Relaxed point defects in ThFe5 (P6/mmm)

Each is one defect in a periodic cell, named by the atoms that it adds and removes. Nearby atoms may have rearranged, and its site needn't be the most stable one. Unless it was free, the lattice is the bulk crystal's, which may come from another functional.

One interstitial H atom (Fe30HTh6, net moment 69.3 μB), relaxed in r2SCAN with the lattice free:
37
Lattice="0 0 -8.1489 -0.01 -8.8326 0 -7.6543 4.4076 0" pbc="T T T"
Th -2.567 -4.429 -8.081
Fe -5.11 -2.954 -8.138
Fe -7.658 -1.487 -8.135
Fe -2.555 -1.476 -8.135
Th -5.104 -0.01 -8.143
Fe -7.643 1.467 -8.12
Fe -2.551 1.464 -8.138
Fe -5.105 2.932 -8.138
Th -7.653 4.404 -8.143
Fe -1.282 -6.639 -6.101
Fe -5.118 -4.428 -6.101
Fe -6.381 -2.218 -6.101
Fe -3.838 -2.211 -6.101
Fe -1.278 -2.211 -6.101
Fe -7.656 -0.014 -6.101
Fe -2.549 -0.005 -6.101
Fe -6.374 2.2 -6.101
Fe -3.831 2.194 -6.101
Th -2.567 -4.429 -4.121
Fe -5.11 -2.954 -4.065
Fe -7.658 -1.487 -4.068
Fe -2.555 -1.476 -4.068
Th -5.104 -0.01 -4.06
Fe -7.643 1.467 -4.083
Fe -2.551 1.464 -4.065
Fe -5.105 2.932 -4.065
Th -7.653 4.404 -4.06
Fe -1.278 -6.655 -2.027
Fe -5.113 -4.425 -2.027
Fe -0.01 -4.426 -2.027
H -1.667 -3.91 -2.027
Fe -6.381 -2.21 -2.027
Fe -3.851 -2.199 -2.027
Fe -1.286 -2.216 -2.027
Fe -2.542 -0.009 -2.027
Fe -6.374 2.2 -2.027
Fe -3.827 2.196 -2.027
